Relaxed point defects in OsMg15Cl26Br6 (C2/m)

Each is one defect in a periodic cell, named by the atoms that it adds and removes. Nearby atoms may have rearranged, and its site needn't be the most stable one. Unless it was free, the lattice is the bulk crystal's, which may come from another functional.

Os in place of one Cl atom (Br6Cl25Mg15Os2, charge +2, atomic moments summing to 1 μB), loosely relaxed in r2SCAN+rVV10:
48
Lattice="8.4236 0 -5.9422 -4.2142 -7.3025 -5.9446 -4.2142 7.3025 -5.9446" pbc="T T T"
Os -0.464 0.008 -17.184
Br 1.029 -1.747 -16.26
Br 1.037 1.744 -16.256
Os -1.992 -0.003 -15.652
Cl -2.911 -1.609 -13.783
Cl -2.91 1.604 -13.786
Cl 0.13 -0.001 -13.25
Cl 0.065 -3.74 -13.197
Cl 3.15 -1.849 -13.231
Cl 3.149 1.845 -13.233
Cl 0.064 3.737 -13.198
Br 3.149 -5.668 -13.069
Br 3.152 5.665 -13.061
Mg -1.992 -0.001 -11.977
Mg 1.072 -1.875 -11.851
Mg 1.073 1.872 -11.851
Mg 4.21 -3.53 -11.812
Mg 4.211 3.523 -11.813
Mg 0.906 -5.502 -11.596
Mg 0.905 5.499 -11.596
Cl -4.159 -0.001 -10.867
Cl -1.12 -1.849 -10.637
Cl -1.12 1.847 -10.636
Cl 2.114 -3.631 -10.442
Cl 2.115 3.629 -10.443
Br 2.132 -0.001 -10.325
Br -2.133 -0.001 -7.58
Cl -2.194 -3.692 -7.381
Cl 1.086 -1.854 -7.369
Cl 1.085 1.852 -7.369
Cl -2.194 3.69 -7.382
Cl 4.208 -0.002 -7.102
Mg -1.05 -5.552 -6.289
Mg -1.05 5.55 -6.29
Mg -1.034 -1.861 -6.071
Mg -1.035 1.859 -6.071
Mg 2.172 -3.579 -6.001
Mg 2.172 3.576 -6.001
Mg -4.188 -0.001 -5.945
Mg 2.031 -0.001 -5.947
Cl 0.002 -3.835 -4.855
Cl 0.002 3.833 -4.855
Cl -0.06 -0.001 -4.673
Cl -3.057 -1.821 -4.59
Cl -3.056 1.817 -4.589
Cl 2.992 -1.84 -4.475
Cl 2.993 1.838 -4.475
Cl 2.066 -0.001 -1.533

Os in place of one Cl atom (Br6Cl25Mg15Os2, charge -2, atomic moments summing to 0.8 μB), loosely relaxed in r2SCAN+rVV10:
48
Lattice="8.4236 0 -5.9422 -4.2142 -7.3025 -5.9446 -4.2142 7.3025 -5.9446" pbc="T T T"
Os -0.98 0.001 -16.308
Os -2.698 -0.001 -15.021
Cl -0.028 -3.609 -13.306
Cl 3.213 -1.78 -13.288
Cl 0.299 -0.002 -13.29
Cl 3.214 1.777 -13.288
Cl -0.03 3.605 -13.306
Mg -1.974 -0.001 -12.281
Mg 1.083 -1.9 -11.97
Mg 1.083 1.898 -11.971
Mg 1.415 -5.762 -11.494
Mg 1.418 5.762 -11.494
Cl -4.078 -0.002 -10.828
Cl -1.11 -1.764 -10.72
Cl -1.11 1.761 -10.721
Cl 2.13 -3.535 -10.525
Cl 2.13 3.533 -10.526
Br -7.366 -1.829 -10.394
Br 2.141 -0.001 -10.356
Br -7.364 1.828 -10.393
Br -2.057 -0.001 -7.563
Cl 0.915 -5.293 -7.549
Cl 0.916 5.29 -7.55
Cl -2.099 -3.608 -7.388
Cl -2.098 3.604 -7.388
Cl 1.095 -1.789 -7.343
Cl 1.095 1.787 -7.342
Cl 4.287 -0.002 -7.099
Mg -1.139 -5.545 -6.134
Mg 2.164 -3.623 -6.051
Mg 2.165 3.621 -6.05
Mg -1.139 5.542 -6.134
Mg -4.231 -3.673 -6.032
Mg -1 -1.862 -5.989
Mg -4.18 -0.001 -5.974
Mg -1 1.858 -5.988
Mg -4.231 3.671 -6.034
Mg 2.18 -0.002 -5.882
Cl 0.022 -3.727 -4.728
Cl -3.103 -1.819 -4.671
Cl -3.103 1.817 -4.671
Cl 0.022 3.724 -4.728
Cl 3.078 -1.913 -4.582
Cl 0 -0.002 -4.644
Cl 3.077 1.91 -4.581
Br -1.116 -1.95 -1.616
Cl 2.274 -0.002 -1.615
Br -1.115 1.947 -1.613

Os in place of one Cl atom (Br6Cl25Mg15Os2, charge -4, atomic moments summing to 0.8 μB), loosely relaxed in r2SCAN+rVV10:
48
Lattice="8.4236 0 -5.9422 -4.2142 -7.3025 -5.9446 -4.2142 7.3025 -5.9446" pbc="T T T"
Os -0.776 -0.002 -16.2
Os -2.615 -0.003 -14.93
Cl -0.094 -3.536 -13.374
Cl -0.095 3.534 -13.373
Cl 0.459 -0.001 -13.282
Mg -1.945 0 -12.411
Mg 1.074 -1.923 -12.004
Mg 1.075 1.921 -12.004
Mg 1.608 -5.85 -11.27
Mg 1.61 5.849 -11.275
Cl -4.078 -0.002 -10.868
Cl -1.12 -1.746 -10.772
Cl -1.119 1.743 -10.771
Cl 2.136 -3.483 -10.522
Cl 2.136 3.481 -10.523
Br -7.252 -1.874 -10.425
Br -7.254 1.872 -10.424
Br 2.157 -0.001 -10.331
Cl 0.786 -5.125 -7.601
Br -2.066 -0.001 -7.558
Br 7.238 2.05 -7.609
Cl 0.785 5.121 -7.603
Br -5.397 5.251 -7.613
Cl -2.153 -3.552 -7.396
Cl -2.152 3.549 -7.395
Cl -5.176 -1.777 -7.331
Cl 1.069 -1.728 -7.346
Cl 1.069 1.725 -7.346
Cl -5.176 1.775 -7.332
Cl 4.31 -0.002 -7.013
Mg -1.116 -5.542 -6.193
Mg -1.115 5.54 -6.194
Mg 2.096 -3.648 -6.122
Mg 2.097 3.645 -6.124
Mg -4.239 -3.723 -6.015
Mg -1 -1.867 -5.985
Mg -4.195 -0.001 -5.961
Mg -0.999 1.864 -5.985
Mg -4.239 3.721 -6.015
Mg 2.254 -0.001 -5.776
Cl -0.002 -3.695 -4.712
Cl -3.107 -1.796 -4.668
Cl -3.107 1.794 -4.668
Cl -0.001 3.692 -4.713
Cl 2.963 -2.008 -4.584
Cl -0.026 -0.001 -4.638
Cl 2.966 2.007 -4.585
Cl 2.16 -0.001 -1.584

Os in place of one Br atom (Br5Cl26Mg15Os2, charge +1, atomic moments summing to 1.9 μB), loosely relaxed in r2SCAN+rVV10:
48
Lattice="8.4236 0 -5.9422 -4.2142 -7.3025 -5.9446 -4.2142 7.3025 -5.9446" pbc="T T T"
Os 0.119 0.269 -17.515
Br 0.991 -1.773 -16.291
Os 0.888 1.659 -15.949
Cl 0.016 3.539 -13.457
Cl 3.07 1.78 -13.388
Cl -0.012 -3.676 -13.251
Cl -3.172 -1.819 -13.278
Cl -0.02 -0.029 -13.262
Cl -3.232 1.79 -13.257
Cl 3.14 -1.875 -13.212
Cl -6.438 0.059 -13.062
Mg 1.03 -1.882 -11.866
Mg -5.2 -1.847 -11.883
Mg -2.137 -0.003 -11.898
Mg 1.02 1.822 -11.905
Mg 4.258 -3.577 -11.744
Mg -5.263 1.882 -11.744
Cl 2.088 3.665 -10.657
Cl -1.081 -1.843 -10.551
Cl -1.072 1.863 -10.607
Cl 2.054 -3.697 -10.479
Cl -4.207 -0.031 -10.5
Br 2.108 0.009 -10.385
Br -2.093 0.004 -7.548
Cl 1.081 -1.84 -7.36
Br -5.174 -5.52 -7.338
Cl 4.224 0.023 -7.327
Cl 1.087 1.858 -7.333
Cl -2.082 3.711 -7.34
Cl -2.104 -3.675 -7.221
Mg 2.093 -3.674 -6.056
Mg 5.267 -1.84 -6.071
Mg -4.24 3.585 -6.102
Mg -1.005 -1.83 -5.958
Mg -4.21 -0.017 -6.015
Mg 2.108 -0.008 -5.998
Mg -1.026 1.857 -6.01
Mg 5.186 1.839 -5.903
Mg 2.099 3.646 -5.946
Cl 3.219 -1.872 -4.703
Cl -3.181 1.853 -4.695
Cl -3.09 -1.737 -4.554
Cl 0.017 0.023 -4.646
Cl 6.402 0 -4.589
Cl 3.133 1.791 -4.566
Cl -0.001 3.641 -4.582
Cl 0.066 -3.599 -4.549
Br -0.972 -1.734 -1.522

Os in place of one Br atom (Br5Cl26Mg15Os2, charge +3, atomic moments summing to 1.6 μB), loosely relaxed in r2SCAN+rVV10:
48
Lattice="8.4236 0 -5.9422 -4.2142 -7.3025 -5.9446 -4.2142 7.3025 -5.9446" pbc="T T T"
Os 0.151 0.3 -17.113
Cl -2.064 -0.002 -16.322
Br 0.979 -1.848 -16.194
Os 0.792 1.427 -15.325
Cl 0.008 3.295 -13.77
Cl 2.819 1.678 -13.738
Cl -0.024 -0.006 -13.443
Cl 0.02 -3.675 -13.251
Cl 3.128 -1.866 -13.252
Cl -3.194 -1.791 -13.281
Cl -3.209 1.795 -13.308
Br 3.34 -5.563 -12.978
Cl -6.51 0.132 -12.777
Mg 1.058 -1.924 -11.861
Mg -2.187 -0.001 -11.899
Mg 1.003 1.822 -11.914
Mg 0.911 -5.429 -11.78
Mg -5.164 -1.881 -11.833
Mg -5.066 1.896 -11.772
Mg 4.181 -3.421 -11.725
Cl 2.096 3.651 -10.793
Cl -1.069 1.855 -10.666
Cl -1.056 -1.785 -10.629
Cl -4.198 -0.004 -10.467
Cl 2.079 -3.669 -10.432
Br 2.097 0.025 -10.448
Br -2.111 -0.034 -7.549
Cl 1.052 -1.869 -7.35
Cl 1.092 1.865 -7.367
Cl -2.061 3.762 -7.358
Cl 4.263 0.068 -7.309
Cl -2.15 -3.739 -7.04
Mg -4.215 3.668 -6.193
Mg 5.336 -1.739 -6.064
Mg -1.013 1.851 -6.051
Mg 2.035 -3.662 -6.021
Mg -4.175 -0.07 -5.993
Mg 2.093 0.006 -6.025
Mg 2.091 3.64 -5.97
Mg -1 -1.805 -5.904
Cl 3.272 -1.916 -4.789
Cl -3.262 1.892 -4.82
Cl 0.017 0.04 -4.639
Cl 0.001 3.617 -4.572
Cl 0.077 -3.62 -4.497
Cl -3.122 -1.738 -4.489
Cl 3.096 1.798 -4.542
Br -0.962 -1.666 -1.533

Os in place of one Br atom (Br5Cl26Mg15Os2, charge -1), loosely relaxed in r2SCAN+rVV10:
48
Lattice="8.4236 0 -5.9422 -4.2142 -7.3025 -5.9446 -4.2142 7.3025 -5.9446" pbc="T T T"
Os 0.953 1.205 -15.736
Cl 0.071 0.156 -13.442
Cl -3.222 -1.762 -13.323
Cl 3.157 -1.779 -13.293
Cl 3.094 1.851 -13.35
Cl -0.016 3.702 -13.284
Cl -3.216 1.863 -13.218
Cl -6.421 0.098 -13.078
Mg 1.11 -1.858 -12.057
Mg -2.148 0.064 -12.005
Mg 1.056 1.922 -11.907
Mg -5.312 -1.8 -11.832
Os 4.306 -6.762 -11.633
Mg -5.462 1.823 -11.432
Mg 4.381 -4.081 -11.317
Cl -1.012 -1.75 -10.734
Cl 2.004 -3.628 -10.599
Cl -1.04 1.845 -10.594
Cl 2.085 3.698 -10.57
Cl -4.074 -0.068 -10.511
Br 2.065 0.016 -10.422
Br -2.058 -0.061 -7.532
Cl 4.126 -0.005 -7.377
Cl 1.054 1.831 -7.385
Cl 4.117 3.686 -7.415
Cl 1.044 -1.852 -7.307
Cl -2.049 3.654 -7.349
Cl -2.114 -3.727 -7.095
Mg 5.23 1.879 -6.099
Mg 2.095 3.68 -6.055
Mg 2.087 -3.646 -5.974
Mg 5.288 -1.754 -6.008
Mg -4.22 -0.091 -6.038
Mg 2.089 0.012 -5.99
Mg -1.026 1.845 -5.986
Mg -4.173 3.674 -5.975
Mg -1.057 -1.898 -5.886
Cl 6.303 0.149 -4.698
Cl -3.183 1.706 -4.74
Cl 3.152 1.853 -4.673
Cl 0.118 3.627 -4.659
Cl -3.16 -1.813 -4.554
Cl 3.191 -1.788 -4.625
Cl 0.013 0.009 -4.641
Cl 0.112 -3.601 -4.481
Br -2.982 5.091 -4.238
Br -1.193 1.892 -1.745
Br -0.982 -1.737 -1.489

Os in place of one Br atom (Br5Cl26Mg15Os2, charge -3), loosely relaxed in r2SCAN+rVV10:
48
Lattice="8.4236 0 -5.9422 -4.2142 -7.3025 -5.9446 -4.2142 7.3025 -5.9446" pbc="T T T"
Os 0.343 0.802 -16.239
Os 1.306 2.338 -15.009
Br 3.044 -5.294 -13.511
Cl -5.998 -0.002 -13.4
Cl -3.014 1.813 -13.383
Cl 3.07 -1.754 -13.308
Cl -0.17 -0.313 -13.313
Mg 0.965 1.746 -12.389
Mg 1.036 -1.928 -11.977
Mg -2.184 -0.009 -12.014
Mg 4.249 -4.18 -11.375
Mg -5.866 1.523 -11.407
Cl -0.97 1.833 -10.771
Cl 2.032 3.565 -10.827
Cl -1.104 -1.875 -10.554
Cl 1.922 -3.614 -10.498
Cl -4.102 -0.096 -10.55
Br 2.035 0.086 -10.547
Br 5.229 5.452 -10.426
Br -2.024 -0.061 -7.555
Cl 4.098 -3.356 -7.535
Cl -5.008 1.843 -7.539
Cl 1.016 -1.805 -7.351
Cl -2.016 3.64 -7.395
Cl 1.058 5.375 -7.366
Cl 4.143 0.06 -7.343
Cl 1.066 1.814 -7.335
Cl 4.12 3.577 -7.328
Cl -2.135 -3.784 -7.066
Mg 2.085 -3.678 -6.108
Mg 5.328 -1.762 -6.072
Mg -4.223 -0.042 -6.101
Mg -4.211 3.701 -6.121
Mg -1.089 5.544 -6.055
Mg 2.101 -0.025 -5.957
Mg -1.041 1.831 -5.984
Mg 5.349 1.787 -5.956
Mg -1.069 -1.962 -5.87
Mg 2.099 3.627 -5.947
Cl 3.198 -1.84 -4.686
Cl -3.173 1.836 -4.74
Cl 0.206 -3.618 -4.612
Cl -3.177 -1.65 -4.641
Cl 0.004 0.005 -4.64
Cl 6.245 -0.042 -4.579
Cl 3.135 1.798 -4.607
Cl -0.004 3.642 -4.649
Br -1.083 -1.875 -1.714

Os in place of one Br atom (Br5Cl26Mg15Os2, charge +2, atomic moments summing to 1 μB), loosely relaxed in r2SCAN+rVV10:
48
Lattice="8.4236 0 -5.9422 -4.2142 -7.3025 -5.9446 -4.2142 7.3025 -5.9446" pbc="T T T"
Os 0.211 0.405 -17.195
Cl -1.993 0.017 -16.352
Br 0.953 -1.788 -16.231
Os 0.946 1.691 -15.623
Cl 2.817 1.687 -13.782
Cl 0.031 3.259 -13.847
Cl -0.002 -3.697 -13.224
Cl 3.155 -1.932 -13.165
Cl -3.201 -1.824 -13.247
Cl -0.091 -0.145 -13.25
Cl -3.288 1.783 -13.204
Br 3.328 -5.546 -13.083
Cl -6.485 0.11 -12.879
Mg 0.965 1.743 -12.016
Mg -2.158 -0.035 -11.856
Mg 0.95 -5.421 -11.767
Mg -5.179 -1.858 -11.813
Mg 1.013 -1.903 -11.836
Mg 4.292 -3.549 -11.59
Mg -5.242 1.929 -11.619
Cl 2.065 3.609 -10.839
Cl -1.055 1.887 -10.651
Cl -1.099 -1.869 -10.508
Cl 2.047 -3.663 -10.425
Cl -4.193 -0.031 -10.45
Br 2.113 0.049 -10.422
Br -2.109 0.003 -7.551
Cl 1.079 -1.855 -7.355
Cl 1.095 1.868 -7.35
Cl -2.073 3.772 -7.357
Cl 4.279 0.065 -7.301
Cl -2.11 -3.678 -7.113
Mg -4.236 3.668 -6.202
Mg -1.024 1.865 -6.052
Mg 1.995 -3.687 -6.013
Mg 5.365 -1.725 -6.038
Mg -4.191 -0.103 -5.999
Mg 2.109 0.006 -6.027
Mg -1.002 -1.8 -5.946
Mg 2.09 3.634 -5.919
Cl 3.277 -1.918 -4.803
Cl -3.274 1.892 -4.833
Cl 0.019 0.041 -4.66
Cl -0.033 3.597 -4.559
Cl 0.089 -3.552 -4.487
Cl -3.081 -1.686 -4.496
Cl 3.108 1.757 -4.532
Br -0.994 -1.71 -1.582

Os in place of one Br atom (Br5Cl26Mg15Os2, charge -2, atomic moments summing to 0.9 μB), loosely relaxed in r2SCAN+rVV10:
48
Lattice="8.4236 0 -5.9422 -4.2142 -7.3025 -5.9446 -4.2142 7.3025 -5.9446" pbc="T T T"
Os 0.356 0.869 -16.306
Os 1.288 2.345 -15.067
Cl -6.046 -0.008 -13.4
Cl -3.038 1.802 -13.363
Cl 3.091 -1.808 -13.268
Cl -0.127 -0.255 -13.291
Mg 0.967 1.749 -12.279
Mg 1.026 -1.931 -11.951
Mg -2.177 -0.018 -11.995
Mg 4.259 -4.05 -11.52
Mg -5.799 1.579 -11.523
Cl 2.047 3.579 -10.784
Cl -0.985 1.835 -10.725
Cl -1.107 -1.876 -10.554
Cl -4.127 -0.079 -10.557
Cl 1.947 -3.631 -10.496
Br 2.05 0.066 -10.503
Br -7.373 -1.792 -10.414
Br -2.055 -0.06 -7.551
Cl 4.154 -3.426 -7.51
Cl -5.104 1.843 -7.517
Br 7.296 1.933 -7.524
Cl 1.027 -1.832 -7.352
Cl -2.041 3.633 -7.398
Cl 1.073 5.385 -7.378
Cl 4.151 0.035 -7.338
Cl 1.059 1.805 -7.342
Cl 4.133 3.585 -7.338
Cl -2.13 -3.766 -7.133
Mg 2.063 -3.7 -6.081
Mg -4.225 -0.07 -6.068
Mg -4.2 3.73 -6.098
Mg -1.064 5.533 -6.082
Mg 5.353 -1.74 -6.039
Mg 2.095 -0.03 -5.962
Mg -1.042 1.83 -5.991
Mg 5.305 1.803 -5.969
Mg 2.094 3.623 -5.96
Mg -1.057 -1.947 -5.906
Cl 3.198 -1.865 -4.698
Cl -3.189 1.833 -4.747
Cl -0.012 3.643 -4.657
Cl 0.137 -3.659 -4.621
Cl -3.175 -1.729 -4.628
Cl -0.009 -0.012 -4.649
Cl 6.261 0.004 -4.552
Cl 3.13 1.793 -4.615
Br -1.082 -1.878 -1.708

Os in place of one Br atom (Br5Cl26Mg15Os2, charge -4, atomic moments summing to 0.8 μB), loosely relaxed in r2SCAN+rVV10:
48
Lattice="8.4236 0 -5.9422 -4.2142 -7.3025 -5.9446 -4.2142 7.3025 -5.9446" pbc="T T T"
Os 0.253 0.717 -16.223
Os 1.272 2.248 -14.961
Br 3.009 -5.192 -13.568
Cl 3.041 -1.677 -13.35
Cl -5.956 -0.02 -13.411
Cl -2.998 1.827 -13.398
Cl -0.245 -0.405 -13.311
Mg 0.93 1.704 -12.432
Mg 1.033 -1.931 -12
Mg -2.21 -0.006 -12.022
Mg 1.221 -5.535 -11.855
Mg 4.239 -4.256 -11.284
Mg -5.966 1.443 -11.34
Cl 2.04 3.571 -10.855
Cl -0.977 1.835 -10.781
Br 2.033 0.098 -10.566
Cl 1.901 -3.572 -10.488
Cl -1.116 -1.886 -10.521
Cl -4.094 -0.119 -10.541
Br 5.241 5.375 -10.422
Cl 4.064 -3.226 -7.576
Br -1.977 -0.068 -7.558
Cl -4.857 1.899 -7.602
Cl 1.002 -1.772 -7.352
Cl -1.96 3.643 -7.405
Cl 4.148 0.119 -7.339
Cl 1.075 1.812 -7.325
Cl 4.108 3.549 -7.303
Cl 1.048 5.338 -7.349
Cl -2.127 -3.792 -7.053
Mg -4.216 0.006 -6.152
Mg -4.211 3.718 -6.167
Mg 2.108 -3.649 -6.141
Mg 5.332 -1.765 -6.123
Mg 2.118 -0.026 -5.952
Mg -1.04 1.828 -5.984
Mg -1.095 5.534 -6.04
Mg 2.113 3.623 -5.92
Mg -1.089 -2.001 -5.821
Cl 3.195 -1.825 -4.68
Cl -3.206 -1.608 -4.66
Cl -3.153 1.833 -4.744
Cl 0.268 -3.58 -4.599
Cl 6.172 -0.11 -4.557
Cl 0.012 0.015 -4.643
Cl 3.13 1.796 -4.59
Cl 0.013 3.622 -4.64
Br -1.022 -1.764 -1.692

One interstitial Mg atom (Br12Cl52Mg31Os2, charge +2), relaxed in r2SCAN+rVV10:
97
Lattice="4.2094 7.3025 -11.8868 4.2094 -7.3025 -11.8868 -8.4284 0 -11.8893" pbc="T T T"
Cl -0.037 -0.005 -31.059
Mg -2.058 -0.107 -29.667
Mg 4.186 0.006 -29.726
Mg -2.061 3.654 -29.601
Cl -1.106 1.798 -28.371
Cl -1.062 -1.889 -28.336
Br 2.076 -0.015 -28.171
Br -2.089 -0.013 -25.316
Cl -2.032 -3.669 -25.163
Cl 1.052 -1.889 -25.15
Cl 4.143 -0.007 -25.108
Cl 1.092 1.798 -25.117
Cl -2.079 3.661 -25.117
Mg 5.274 1.752 -23.858
Mg 2.096 -3.658 -23.751
Mg -4.074 -3.609 -23.848
Mg -1.018 -1.863 -23.758
Mg 2.044 -0.106 -23.818
Mg -4.2 0.005 -23.761
Mg -1.043 1.845 -23.761
Mg -4.217 3.606 -23.765
Mg 5.246 -1.84 -23.737
Cl 6.359 0.014 -22.466
Cl 0.012 -3.67 -22.393
Cl -3.14 -1.833 -22.421
Cl 3.137 -1.805 -22.387
Cl 0.023 -0.004 -22.427
Cl -3.138 1.806 -22.41
Cl 0.049 3.662 -22.425
Br -3.225 -5.5 -22.269
Cl 3.202 1.892 -22.319
Br -3.216 5.526 -22.258
Mg 4.206 3.63 -20.799
Br -1.006 -1.778 -19.338
Br -0.999 1.804 -19.336
Cl 5.207 1.893 -19.278
Cl 2.226 3.62 -19.263
Cl -1.085 -5.495 -19.19
Cl -4.273 -3.642 -19.175
Cl 2.12 -3.648 -19.196
Cl 5.278 -1.805 -19.209
Cl -4.265 -0.005 -19.184
Cl -4.235 3.632 -19.207
Cl -1.081 5.47 -19.181
Cl 2.056 0.013 -19.13
Mg 3.17 -1.841 -17.859
Mg -3.18 -5.459 -17.84
Mg 3.182 -5.436 -17.841
Mg -0.006 -3.698 -17.831
Mg -3.164 -1.811 -17.827
Os -0.004 0.011 -17.831
Mg -6.266 0.101 -17.77
Mg -3.186 1.815 -17.832
Mg -6.317 3.646 -17.846
Mg -0.142 3.693 -17.76
Mg -3.202 5.438 -17.845
Mg 3.139 1.751 -17.737
Mg 3.151 5.487 -17.718
Cl 1.081 -5.509 -16.488
Cl -2.145 -3.643 -16.482
Cl 4.235 -3.645 -16.478
Cl -5.3 -1.784 -16.463
Cl -2.057 0.007 -16.534
Cl 4.27 -0.008 -16.488
Cl 4.218 3.629 -16.47
Cl 1.048 5.446 -16.485
Cl -5.251 1.854 -16.427
Cl -2.185 3.634 -16.441
Br 1.01 -1.778 -16.33
Br 0.979 1.811 -16.322
Br 3.226 -5.493 -13.385
Br 3.194 5.522 -13.383
Cl -3.176 1.852 -13.285
Cl -0.014 -3.672 -13.24
Cl 3.156 -1.857 -13.227
Cl -3.132 -1.784 -13.249
Cl -6.376 0.006 -13.179
Cl -0.048 -0.01 -13.208
Cl 3.124 1.793 -13.22
Cl -0.027 3.657 -13.229
Mg -2.164 -3.65 -11.999
Mg 1.055 -1.817 -11.989
Os 4.208 -7.299 -11.881
Mg -5.269 -1.809 -11.885
Mg -2.163 0.098 -11.937
Mg -5.242 1.813 -11.883
Mg 1.025 1.865 -11.865
Cl -1.025 -1.95 -10.452
Cl -4.166 -0.005 -10.526
Cl -1.087 1.82 -10.518
Cl 2.086 3.654 -10.511
Cl 1.974 -3.684 -10.444
Br 2.075 -0.042 -10.339
Br -2.078 -0.041 -7.481
Cl 1.017 -1.952 -7.371
Cl 1.084 1.819 -7.3
Cl 0.046 -0.01 -4.613
